Relaxed point defects in CrMo3C4 (P-6m2)

Each is one defect in a periodic cell, named by the atoms that it adds and removes. Nearby atoms may have rearranged, and its site needn't be the most stable one. Unless it was free, the lattice is the bulk crystal's, which may come from another functional.

One C vacancy (C35Cr9Mo27, net moment 1.4 μB), relaxed in r2SCAN:
71
Lattice="8.5867 4.9575 0 -8.5867 4.9575 0 2.8622 4.9575 8.3254" pbc="T T T"
Mo -4.28 2.482 0.003
Mo 1.434 2.478 0.002
Mo 4.29 2.484 0
Mo -5.731 4.958 0
Cr 2.87 4.962 0.003
Mo 5.729 4.96 0.002
Mo -1.429 7.423 0.003
Mo 1.43 7.432 0.003
Cr 0.001 9.906 0
C 0.001 1.599 1.388
C -4.204 4.177 1.388
C 1.478 4.157 1.388
C 4.244 4.167 1.385
C -2.857 6.51 1.387
C 2.87 6.55 1.389
C -5.723 6.609 1.388
C -0.006 6.575 1.389
C 5.752 6.633 1.386
C -1.375 9.112 1.387
C 1.376 9.114 1.39
Mo 1.433 2.477 2.773
Mo 0.025 4.943 2.792
Cr -2.92 4.992 2.841
Cr 2.871 4.961 2.775
Mo 5.727 4.961 2.772
Mo -4.297 7.442 2.776
Mo -1.428 7.423 2.772
Mo 1.432 7.431 2.773
Mo 4.306 7.441 2.772
Mo 7.18 7.425 2.789
Cr 0 9.906 2.772
Mo 2.856 9.916 2.775
C -1.485 4.165 4.114
C 1.497 4.176 4.156
C 4.238 4.166 4.161
C 2.867 6.55 4.165
C -2.87 6.557 4.176
C 0.007 6.605 4.163
C 5.729 6.611 4.159
C -1.378 9.115 4.161
C 1.372 9.118 4.167
C 4.336 9.126 4.18
C -0.01 11.489 4.155
C 2.857 11.569 4.167
Mo 1.431 7.441 5.549
Mo 7.149 7.447 5.548
Mo -2.868 9.918 5.547
Cr -0.006 9.913 5.541
Mo -0.004 4.956 5.552
Cr 2.865 4.956 5.55
Mo -4.298 7.44 5.554
Mo -1.43 7.435 5.55
Mo 4.29 7.439 5.55
Mo 2.85 9.915 5.553
Cr 5.723 9.921 5.559
Mo 1.428 12.395 5.55
C 2.857 6.531 6.945
C 0.008 6.606 6.938
C 5.721 6.614 6.933
C -4.351 9.119 6.94
C -1.389 9.122 6.924
C 4.357 9.137 6.945
C 7.101 9.125 6.933
C 10.072 9.114 6.936
C -0.011 11.512 6.92
C 5.728 11.509 6.94
C 2.864 11.563 6.942
C 1.375 9.119 6.986
Mo 1.456 7.422 8.309
Cr -0.058 9.948 8.259
Mo 2.884 9.899 8.312
